Crystal record: Ni3Sn2Bi (Cmcm)

Ni3Sn2Bi was modelled from Ni3Sn2Sb (Cmcm; itself a constructed crystal) by replacing Sb by Bi.

We optimised the atoms and lattice with plane-wave r2SCAN in VASP, keeping the symmetry. We then ran the hybrid HSE06 (VASP) on the result. For comparison we relaxed it with PBEsol (VASP) and the machine-learned potential PET-OMat-S.

Computing times, on virtual CPUs of a shared AMD EPYC server
Method | k-points | One run
r2SCAN (VASP) | 6×6×6 | 3.2 min on 16 CPUs
PBEsol (VASP) | 6×6×6 | 2 min on 8 CPUs
SCAN (VASP) | 6×6×6 | 8.5 min on 4 CPUs
HSE06 (VASP) | 6×6×6 | 1.8 h on 16 CPUs
PET-OMat-S | n/a | under 1 s on 1 CPU
One run is the wall time to compute the 12-atom cell from scratch, at fixed geometry with those k-points, plus any analysis of its bands, orbitals and charges, which differs between methods. HSE06 (VASP) takes its exact exchange from every second k-point along each axis.

The properties listed below are for a state with no moment on Ni. HSE06 tends to make a metal's bands too wide and its moments too large, so a GGA is often nearer to measurement. The density of states is a broadened average over interpolated bands, and can be 20% or more from the value at the Fermi level itself.

Property | Method and value
Formation energy (eV/atom) | r2SCAN gives −0.139, PBEsol gives −0.226, PET-OMat-S gives −0.168
Volume per atom (Å³) | r2SCAN gives 17.68, PBEsol gives 17.38, PET-OMat-S gives 18.08
Bulk modulus (GPa) | PET-OMat-S gives 104
Density of states within 0.4 eV of E_F (states/eV per atom) | r2SCAN gives 0.49, HSE06 gives 0.36, PBEsol gives 0.51

It has no band gap in r2SCAN, and the states at the Fermi level are mainly Ni d. It has none in HSE06 either.

At 0 K, PET-OMat-S finds no imaginary vibration in a supercell of 24 atoms.

The crystal is orthorhombic (Cmcm). Its primitive cell in fractional coordinates:
a, b, c = 6.949, 6.949, 5.082 Å; α, β, γ = 90°, 90°, 59.86°
Ni 0 0 0
Ni 0 0 0.5
Ni 0.3296 0.3296 0
Ni 0.6704 0.6704 0
Ni 0.6704 0.6704 0.5
Ni 0.3296 0.3296 0.5
Sn 0.0028 0.3328 0.25
Sn 0.9972 0.6672 0.75
Sn 0.3328 0.0028 0.75
Sn 0.6672 0.9972 0.25
Bi 0.3308 0.6692 0.25
Bi 0.6692 0.3308 0.75